Relaxed surfaces of Cu7Li2V3Te12 (Cmm2)

Miller indices refer to the conventional cell with roughly a = 24.6 Å, b = 8.2 Å, c = 6.3 Å. A slab's termination, or an adsorbate's site, needn't be the most stable one. Unless it was free, the lattice is the bulk crystal's, which may come from another functional.

A (001) slab (14 Cu, 4 Li, 24 Te and 6 V atoms), relaxed in r2SCAN with the first 12 atoms held:
48
Lattice="8.2146 0 0 4.1073 12.3472 0 0 0 24.112" pbc="T T F"
Te 2.112 0 10.54
Te 6.103 0 10.54
Te 1.941 4.117 10.498
Te 6.273 4.117 10.498
Te 6.048 8.23 10.498
Te 10.381 8.23 10.498
Te 4.107 1.92 13.623
Te 8.215 2.08 13.617
Te 8.215 6.021 13.572
Te 4.107 6.326 13.572
Te 4.107 10.267 13.617
Te 8.215 10.427 13.623
Te 4.107 1.927 7.336
Te 8.215 2.07 7.333
Te 8.215 6.025 7.283
Te 4.107 6.322 7.283
Te 4.107 10.277 7.333
Te 8.215 10.421 7.336
Cu 2.044 2.035 8.93
Cu 6.171 2.035 8.93
Li 4.107 4.13 8.882
V 8.215 4.083 8.884
Cu 2.054 6.174 8.889
Cu 6.161 6.174 8.889
Li 8.215 8.217 8.882
V 4.107 8.264 8.884
Cu 6.151 10.312 8.93
Cu 10.278 10.312 8.93
Cu 0 0 8.954
V 4.107 0 8.96
Cu 0 0 15.232
Cu 2.042 2.036 15.217
Cu 6.172 2.036 15.217
Li 4.107 4.128 15.16
V 8.215 4.086 15.187
Cu 2.054 6.174 15.176
Cu 6.161 6.174 15.176
Li 8.215 8.219 15.16
V 4.107 8.261 15.187
Cu 6.15 10.312 15.217
Cu 10.28 10.312 15.217
V 4.107 0 15.262
Te 2.106 0 16.827
Te 6.108 0 16.827
Te 1.948 4.119 16.784
Te 6.266 4.119 16.784
Te 6.056 8.228 16.784
Te 10.373 8.228 16.784

A (110) slab (28 Cu, 8 Li, 48 Te and 12 V atoms), relaxed in r2SCAN:
96
Lattice="12.5843 0 0 0 13.0124 0 0 0 30.1492" pbc="T T F"
Cu 5.951 4.877 7.471
Te 0.939 2.668 7.615
Te 5.222 10.673 7.715
Te 7.777 3.271 7.848
Te 11.33 11.863 7.772
Li 5.915 8.178 8.532
Te 7.499 12.128 8.576
V 12.565 0.669 8.95
Cu 6.556 1.386 8.915
Te 10.935 5.514 9.059
Te 4.545 5.841 9.249
V 12.392 3.584 9.715
V 6.239 3.929 9.804
Te 2.031 12.5 9.832
Cu 2.132 2.121 9.912
Li 10.773 8.312 9.856
Cu 12.404 10.893 9.931
Te 1.1 8.62 10.129
Cu 6.24 10.373 10.06
Te 4.718 1.991 10.519
Te 7.851 8.461 10.551
Te 10.901 1.713 10.689
Cu 12.468 6.402 10.919
Cu 6.386 12.791 10.91
Cu 6.265 6.504 11.138
Te 1.597 4.33 11.404
Te 7.914 4.535 11.577
Cu 0.115 12.974 11.555
Te 4.719 10.969 11.969
Te 10.896 11.012 12.028
V 12.532 9.111 12.327
Cu 6.311 2.692 12.44
Cu 0.087 2.464 12.5
V 6.344 9.099 12.512
Te 7.824 0.653 12.995
Te 11.038 7.174 12.99
Te 4.765 7.243 13.155
Te 1.742 0.689 13.455
Li 0.169 5.112 13.62
Li 6.508 5.236 13.822
Cu 0.086 11.686 13.815
Cu 6.352 11.692 13.812
Te 1.671 9.641 14.111
Te 11.06 3.135 14.442
Te 4.748 3.21 14.423
Te 7.949 9.707 14.356
V 6.326 1.304 14.948
Cu 0.057 7.789 14.977
V 0.034 1.289 15.202
Cu 6.349 7.816 15.173
Te 11.04 12.395 15.726
Te 4.768 12.471 15.707
Te 1.656 5.898 15.794
Te 7.963 5.964 16.038
Cu 0.06 3.913 16.337
Cu 6.378 3.919 16.335
Li 0.216 10.369 16.327
Li 6.461 10.493 16.529
Te 8.034 1.904 16.695
Te 11.057 8.362 16.994
Te 1.532 1.94 17.154
Te 4.746 8.431 17.16
Cu 6.379 0.129 17.649
V 0.051 6.507 17.638
Cu 0.019 12.914 17.709
V 6.24 6.494 17.823
Te 4.604 4.593 18.121
Te 11.011 4.637 18.18
Cu 6.407 2.632 18.595
Te 1.621 11.07 18.573
Te 7.889 11.276 18.745
Cu 12.557 9.101 19.011
Cu 0.094 2.814 19.239
Cu 6.175 9.203 19.23
Te 4.609 0.879 19.46
Te 11.01 0.602 19.63
Te 1.559 7.144 19.598
Te 7.392 6.986 20.02
Cu 12.533 5.232 20.089
Cu 8.424 0.472 20.237
Cu 6.111 4.712 20.218
Te 8.323 3.105 20.317
Li 4.481 7.294 20.293
V 12.531 11.677 20.346
V 6.1 12.021 20.434
Te 10.837 9.765 20.9
Te 4.642 10.091 21.09
Cu 0.264 1.206 21.234
V 6.273 1.924 21.199
Te 1.207 3.477 21.573
Li 12.207 7.427 21.617
Te 1.485 12.334 22.301
Te 5.038 3.742 22.377
Te 11.514 4.932 22.434
Te 7.231 12.937 22.534
Cu 12.244 10.729 22.679

A (201) slab (14 Cu, 4 Li, 24 Te and 6 V atoms), relaxed in r2SCAN with the first 20 atoms held:
48
Lattice="8.2146 0 0 4.1073 13.858 0 0 0 25.8071" pbc="T T F"
Te 8.215 6.105 10.918
Te 4.107 6.377 11.057
Te 6.219 13.118 11.089
Te 10.21 13.118 11.089
V 8.215 3.649 11.473
Li 4.107 3.694 11.481
Cu 2.054 5.511 12.42
Cu 6.161 5.511 12.42
Te 1.941 2.948 12.921
Te 6.273 2.948 12.921
Te 4.107 9.868 12.886
Te 8.215 10.008 12.964
Li 8.215 7.339 13.338
V 4.107 7.371 13.37
Cu 6.149 9.182 14.334
Cu 10.28 9.182 14.334
Te 8.215 13.429 14.707
Te 2.166 6.612 14.788
Te 6.048 6.612 14.788
Te 4.107 13.574 14.775
Te 4.107 12.676 7.227
Te 8.215 12.839 7.35
Li 8.215 10.164 7.706
V 4.107 10.29 8.053
Cu 6.17 12.026 8.732
Cu 10.259 12.026 8.732
Te 4.107 2.423 9.098
Te 8.215 2.539 9.182
Te 6.106 9.433 9.212
Te 10.323 9.433 9.212
Cu 4.107 13.781 9.636
V 8.215 13.827 9.679
Cu 2.053 1.801 10.583
Cu 6.162 1.801 10.583
Cu 4.107 11.009 15.278
V 8.215 10.98 15.295
Cu 6.146 12.801 16.175
Cu 10.283 12.801 16.175
Te 8.215 3.267 16.517
Te 6.225 10.259 16.694
Te 10.205 10.259 16.694
Li 4.107 1.137 16.984
V 8.215 0.813 17.096
Cu 2.064 2.507 17.694
Cu 6.151 2.507 17.694
Te 4.107 3.878 17.794
Te 1.978 0.116 18.5
Te 6.236 0.116 18.5

A (201) slab (14 Cu, 4 Li, 24 Te and 6 V atoms), relaxed in r2SCAN with the first 20 atoms held:
48
Lattice="8.2146 0 0 4.1073 13.858 0 0 0 25.8071" pbc="T T F"
Te 8.215 6.105 10.918
Te 4.107 6.377 11.057
Te 6.219 13.118 11.089
Te 10.21 13.118 11.089
V 8.215 3.649 11.473
Li 4.107 3.694 11.481
Cu 2.054 5.511 12.42
Cu 6.161 5.511 12.42
Te 1.941 2.948 12.921
Te 6.273 2.948 12.921
Te 4.107 9.868 12.886
Te 8.215 10.008 12.964
Li 8.215 7.339 13.338
V 4.107 7.371 13.37
Cu 6.149 9.182 14.334
Cu 10.28 9.182 14.334
Te 8.215 13.429 14.707
Te 2.166 6.612 14.788
Te 6.048 6.612 14.788
Te 4.107 13.574 14.775
Te 4.107 12.675 7.247
Te 8.215 12.836 7.349
Li 8.215 10.168 7.719
V 4.107 10.279 8.036
Cu 6.171 12.022 8.735
Cu 10.258 12.022 8.735
Te 4.107 2.422 9.1
Te 8.215 2.549 9.176
Te 6.098 9.432 9.215
Te 10.331 9.432 9.215
Cu 4.107 13.811 9.653
V 8.215 13.827 9.679
Cu 2.049 1.802 10.58
Cu 6.166 1.802 10.58
Cu 4.107 11.005 15.277
V 8.215 10.979 15.296
Cu 6.15 12.802 16.174
Cu 10.279 12.802 16.174
Te 8.215 3.261 16.534
Te 6.222 10.26 16.693
Te 10.207 10.26 16.693
Li 4.107 1.136 16.989
V 8.215 0.802 17.097
Cu 2.056 2.501 17.728
Cu 6.158 2.501 17.728
Te 4.107 3.837 17.943
Te 1.975 0.102 18.504
Te 6.24 0.102 18.504

A (111) slab (21 Cu, 6 Li, 36 Te and 9 V atoms), relaxed in r2SCAN with the first 32 atoms held:
72
Lattice="10.3475 0 0 -3.2607 12.5973 0 0 0 30.0539" pbc="T T F"
Cu 1.645 5.807 12.173
Te 4.252 5.962 12.176
V -0.033 12.094 12.233
Te -2.575 12.086 12.269
Te 0.576 3.552 12.951
Li 3.282 3.557 12.982
Te 4.225 9.818 12.992
Cu 1.63 9.857 13.031
Cu 4.891 1.247 13.837
Te 7.486 1.298 13.817
V 3.274 7.606 13.812
Te 0.755 7.555 13.9
Te 7.513 5.168 14.563
Cu 4.905 5.312 14.621
Te 0.594 11.605 14.647
Cu 3.24 11.602 14.665
V 6.534 3.017 15.432
Te 4.015 3.03 15.533
Cu 4.872 9.365 15.465
Te 7.482 9.479 15.476
Te 0.395 0.645 16.238
Te 3.837 7.087 16.214
Li 6.543 7.071 16.241
Cu 8.133 0.754 16.271
Cu 8.166 4.817 17.069
Te 0.426 4.972 17.072
V 6.488 11.103 17.129
Te 3.947 11.096 17.165
Te 7.097 2.562 17.847
Li -0.544 2.566 17.878
Te 0.399 8.828 17.888
Cu -2.196 8.867 17.927
Te 8.105 6.901 7.256
Te -2.171 10.859 8.074
Te 4.704 8.633 8.455
V 7.164 8.595 8.744
Cu 5.699 10.887 8.754
Te 1.004 2.33 8.937
Cu 8.912 1.995 9.563
Cu -1.581 6.336 9.647
Te 1.028 6.21 9.658
Cu 10.332 -0.001 9.806
Te 4.31 12.556 9.926
V 0.025 4.07 10.518
Te 7.86 4.066 10.496
Cu -1.663 10.365 10.56
Te 0.955 10.472 10.591
Te 7.573 8.076 11.225
Te 4.238 1.623 11.339
Li -0.078 8.056 11.345
Cu 1.617 1.737 11.373
Te 3.764 0.243 18.456
Cu 1.125 0.232 18.731
V -0.565 6.596 18.722
Te 3.539 4.384 18.811
Te 7.265 6.56 18.81
Cu -0.662 10.704 19.409
Cu 1.037 4.311 19.496
Te 7.095 10.629 19.554
Cu 5.474 3.04 19.744
V 2.964 2.203 19.998
V 2.222 10.568 20.146
Te 3.712 8.526 20.237
Cu 1.16 8.169 20.311
Cu 5.229 0.702 20.428
Te 0.486 2.007 20.508
Li 2.861 6.005 20.921
Te 0.094 6.056 21.14
Te 3.949 12.077 21.239
Te 0.266 10.186 21.776
Te 4.452 2.413 22.105
Li 1.717 12.243 22.812
